Relaxed structures from a DFT study of interstitial F in amorphous In-Ga-Zn oxide (In:Ga:Zn = 2:1:1)

They can include metastable forms and reference structures, such as a clean host or a free molecule. Learned potentials proposed many of the starting structures, and made any amorphous part.

A periodic cell (FGa18In36O99Zn18, charge -1), relaxed in r2SCAN:
172
Lattice="13.1901 0 0 0 13.1901 0 0 0 13.1901" pbc="T T T"
O 1.975 1.348 0.088
O 12.996 12.933 0.061
In 7.096 2.079 0.192
O 6.487 4.081 0.167
O 11.054 1.819 0.261
O 4.378 6.505 0.269
O 1.297 10.326 0.332
O 2.851 4.263 0.447
O 10.059 11.448 0.508
Ga 9.381 4.903 0.574
In 5.713 11.579 0.56
In 9.818 9.486 0.728
Zn 4.72 4.495 0.847
O 11.187 4.96 0.775
O 4.723 2.297 1.029
Zn 7.133 7.322 1.016
O 11.841 8.803 1.123
O 4.24 10.113 1.118
Ga 1.98 2.882 1.187
O 8.73 3.224 1.226
O 0.166 3.261 1.206
O 1.979 7.054 1.504
Zn 12.437 1.531 1.589
In 3.853 8.118 1.618
In 0.575 11.822 1.684
Zn 9.878 1.815 1.893
O 8.268 5.824 1.866
O 8.499 8.518 1.989
O 4.479 12.841 2.009
O 7.106 1.115 2.108
O 7.139 11.336 2.11
Ga 5.263 1.258 2.423
O 5.827 7.896 2.51
O 9.758 0.081 2.743
In 7.448 4.028 2.721
In 12.049 4.521 2.67
Zn 6.915 9.549 2.836
Ga 7.995 12.803 2.838
O 13.143 0.333 2.901
O 2.465 2.453 2.896
O 5.481 4.65 2.85
O 12.317 10.888 2.944
O 11.24 2.647 3.044
Ga 12.072 9.072 2.982
O 2.022 11.276 3.007
Ga 3.598 12.067 3.421
In 1.673 6.647 3.538
In 9.121 7.004 3.459
O 3.091 8.274 3.568
O 10.803 5.842 3.739
O 0.518 4.888 3.875
O 0.003 7.933 3.853
In 11.42 12.604 3.923
Zn 1.319 1.331 3.988
In 3.79 3.601 4.029
In 5.312 6.503 4.005
O 10.52 8.581 4.019
O 5.157 1.971 4.07
O 4.707 10.807 4.217
O 8.314 3.014 4.281
O 3.418 5.61 4.342
O 7.538 12.985 4.649
Zn 10.257 2.714 4.748
O 7.407 9.801 4.7
O 2.715 13.188 4.706
O 7.404 6.625 4.789
Zn 1.294 11.613 4.789
Ga 3.717 9.345 4.879
Zn 9.339 9.713 5.083
In 11.867 7.019 5.235
O 10.314 11.316 5.248
In 6.8 1.999 5.339
O 10.7 0.885 5.45
O 0.592 1.993 5.614
O 4.814 7.926 5.569
In 6.216 11.472 5.559
O 12.912 12.22 5.65
O 2.342 10.241 5.717
In 0.32 4.037 5.932
O 3.135 2.988 5.961
O 11.403 3.732 5.953
O 5.917 3.916 6.074
In 9.154 12.892 6.199
O 5.252 0.077 6.341
In 6.923 8.437 6.258
Zn 7.318 5.313 6.444
O 0.237 6.097 6.38
Zn 12.423 0.956 6.452
In 3.297 0.902 6.558
O 10.299 6.503 6.551
O 12.095 8.679 6.815
In 11.881 10.763 6.767
O 7.847 1.33 7.024
O 8.855 9.117 6.96
O 5.521 9.994 6.991
Ga 4.383 3.748 7.107
O 8.688 4.152 7.079
Ga 10.425 4.762 7.099
O 7.644 11.766 7.202
O 6.505 6.817 7.521
In 4.256 7.224 7.482
Zn 0.503 7.552 7.584
In 2.143 10.498 7.701
Zn 10.222 7.937 7.79
O 2.348 8.247 7.806
O 10.435 11.919 7.858
O 3.925 5.25 8.045
O 2.437 12.739 7.986
In 6.393 0.078 8.072
O 4.494 2.17 8.099
F 0.403 3.424 8.065
O 12.307 0.772 8.405
O 0.155 10.87 8.405
In 8.269 2.712 8.572
In 8.791 10.543 8.601
O 11.129 4.557 8.797
Zn 0.581 12.857 8.881
O 10.02 1.79 9.113
In 5.333 10.089 9.068
Ga 10.408 0.002 9.231
O 4.63 8.159 9.304
O 10.579 9.324 9.303
In 12.049 2.715 9.372
Zn 7.099 7.299 9.352
O 9.055 7.04 9.473
O 3.116 10.429 9.526
O 0.382 7.89 9.582
O 7.278 9.371 9.62
O 5.457 12.118 9.583
O 6.718 1.43 9.668
Zn 12.524 9.656 9.728
O 8.744 12.303 9.784
Ga 4.995 2.204 9.875
O 8.031 4.238 9.867
Zn 4.244 5.305 9.967
In 2.564 8.31 10.058
In 3.314 12.448 10.153
In 9.857 5.18 10.358
Ga 10.033 8.131 10.643
O 5.11 3.779 10.717
O 5.919 6.422 10.688
O 1.274 12.793 10.675
O 3.79 1.192 10.77
O 11.076 0.173 10.979
O 3.124 6.468 10.992
Ga 13.027 6.768 11.011
O 11.224 6.785 11.057
In 7.264 12.912 11.113
O 13.166 2.273 11.199
O 10.752 3.396 11.238
In 6.881 4.768 11.465
Zn 7.393 9.399 11.632
O 12.235 10.051 11.633
O 0.447 5.204 11.737
Ga 10.232 1.68 11.807
Ga 4.863 7.45 11.904
O 3.565 8.915 11.869
Ga 0.743 0.794 11.951
O 8.464 1.308 12.009
O 9.218 8.869 12.052
O 6.901 11.142 12.137
O 8.762 5.527 12.193
O 0.833 7.8 12.192
In 11.437 11.865 12.329
O 3.689 11.978 12.306
In 12.366 3.757 12.578
O 5.99 0.393 12.712
O 6.362 8.22 12.732
In 3.943 0.898 12.83
In 2.131 6.06 12.865
Ga 3.054 10.36 12.902
Ga 13.15 9.148 13.004

A periodic cell (FGa18In36O99Zn18, charge -1), relaxed in HSE06:
172
Lattice="13.1901 0 0 0 13.1901 0 0 0 13.1901" pbc="T T T"
O 1.993 1.372 0.07
O 6.47 4.053 0.108
O 13.03 12.912 0.051
In 7.095 2.078 0.192
O 11.045 1.774 0.281
O 4.378 6.523 0.269
O 2.856 4.277 0.446
O 1.305 10.325 0.351
O 10.077 11.418 0.502
Ga 9.363 4.89 0.571
In 5.713 11.582 0.567
In 9.832 9.466 0.712
Zn 4.73 4.493 0.841
O 11.171 4.939 0.771
O 4.721 2.282 1.031
Zn 7.122 7.329 1.014
O 11.841 8.812 1.133
O 4.253 10.098 1.093
Ga 1.986 2.895 1.179
O 8.703 3.226 1.24
O 0.169 3.272 1.194
O 1.998 7.051 1.504
Zn 12.429 1.572 1.631
In 3.852 8.121 1.624
In 0.574 11.826 1.696
Zn 9.862 1.806 1.895
O 8.268 5.818 1.869
O 8.508 8.512 1.974
O 4.497 12.834 2.031
O 7.119 1.096 2.092
O 7.136 11.334 2.107
Ga 5.285 1.252 2.417
O 5.82 7.895 2.511
In 12.027 4.545 2.665
O 9.761 0.068 2.759
In 7.463 4.038 2.75
O 5.506 4.65 2.848
Zn 6.936 9.545 2.834
Ga 8 12.792 2.838
O 13.137 0.335 2.909
O 2.458 2.48 2.893
O 11.222 2.676 3.033
Ga 12.067 9.076 2.99
O 12.326 10.889 2.951
O 2.026 11.313 3.012
In 9.116 7.011 3.446
Ga 3.603 12.083 3.44
In 1.668 6.652 3.52
O 3.083 8.28 3.566
O 10.795 5.868 3.732
O 0.482 4.926 3.868
O 13.185 7.933 3.854
In 11.425 12.595 3.929
Zn 1.329 1.348 4.001
In 3.803 3.592 4.023
In 5.311 6.503 3.995
O 10.509 8.585 4.014
O 5.188 1.982 4.055
O 4.697 10.819 4.243
O 8.303 3.004 4.291
O 3.426 5.601 4.294
O 7.545 12.966 4.648
O 2.725 0.012 4.727
O 7.411 9.794 4.701
Zn 10.258 2.703 4.75
O 7.399 6.627 4.774
Zn 1.306 11.619 4.803
Ga 3.71 9.347 4.877
Zn 9.345 9.717 5.1
In 11.863 7.025 5.234
O 10.326 11.317 5.264
O 10.7 0.874 5.447
In 6.797 2 5.355
O 0.55 2.044 5.586
O 4.801 7.92 5.565
In 6.227 11.469 5.558
O 2.349 10.243 5.734
O 12.912 12.218 5.655
O 3.167 2.954 5.94
In 0.27 4.062 5.92
O 11.373 3.753 5.952
O 5.917 3.902 6.091
In 6.918 8.436 6.247
In 9.159 12.889 6.187
O 5.288 0.074 6.358
Zn 12.427 0.965 6.45
Zn 7.301 5.311 6.45
O 0.216 6.104 6.385
In 3.344 0.887 6.574
O 10.322 6.505 6.566
O 12.091 8.702 6.814
In 11.887 10.78 6.783
O 7.859 1.325 7.02
O 8.842 9.112 6.967
O 5.549 9.991 6.982
Ga 4.372 3.743 7.103
O 8.675 4.162 7.1
Ga 10.41 4.768 7.116
O 7.666 11.76 7.189
O 6.5 6.831 7.507
In 4.252 7.226 7.471
Zn 0.499 7.56 7.589
In 2.136 10.504 7.708
Zn 10.222 7.947 7.788
O 2.347 8.249 7.808
O 10.434 11.914 7.876
O 3.92 5.258 8.02
O 2.45 12.736 7.979
In 6.437 0.049 8.081
O 4.468 2.173 8.098
F 0.377 3.444 8.064
O 12.321 0.783 8.404
O 0.159 10.871 8.411
In 8.283 2.703 8.568
In 8.788 10.537 8.597
O 11.102 4.525 8.811
Zn 0.597 12.871 8.879
In 5.337 10.087 9.045
O 10.021 1.777 9.116
Ga 10.382 13.182 9.245
Zn 7.087 7.309 9.346
O 4.631 8.166 9.277
O 10.568 9.315 9.316
In 12.043 2.701 9.377
O 9.04 7.019 9.485
O 3.126 10.431 9.511
O 0.398 7.895 9.604
O 7.274 9.382 9.619
O 5.454 12.104 9.56
O 6.717 1.418 9.653
Zn 12.52 9.655 9.741
O 8.705 12.305 9.763
Ga 5 2.194 9.858
O 8.047 4.198 9.886
Zn 4.219 5.307 9.954
In 2.581 8.309 10.04
In 3.329 12.441 10.153
In 9.851 5.162 10.371
Ga 10.017 8.108 10.639
O 5.112 3.783 10.661
O 5.904 6.424 10.682
O 1.303 12.821 10.667
O 3.822 1.173 10.769
O 11.043 0.15 10.991
O 3.112 6.477 10.989
O 11.224 6.774 11.033
Ga 13.027 6.77 11.024
In 7.268 12.918 11.129
O 13.146 2.262 11.206
O 10.753 3.384 11.263
In 6.868 4.767 11.433
Zn 7.397 9.418 11.637
O 12.252 10.07 11.648
O 0.447 5.205 11.747
Ga 10.234 1.67 11.826
Ga 4.859 7.454 11.904
O 3.552 8.917 11.851
Ga 0.758 0.798 11.954
O 8.461 1.305 12.019
O 9.221 8.859 12.049
O 6.899 11.159 12.148
O 8.75 5.508 12.19
O 0.804 7.783 12.23
O 3.685 11.98 12.309
In 11.455 11.873 12.351
In 12.372 3.759 12.575
O 5.991 0.393 12.719
O 6.365 8.216 12.713
In 3.95 0.898 12.822
In 2.134 6.066 12.865
Ga 3.054 10.359 12.896
Ga 13.155 9.158 13.015
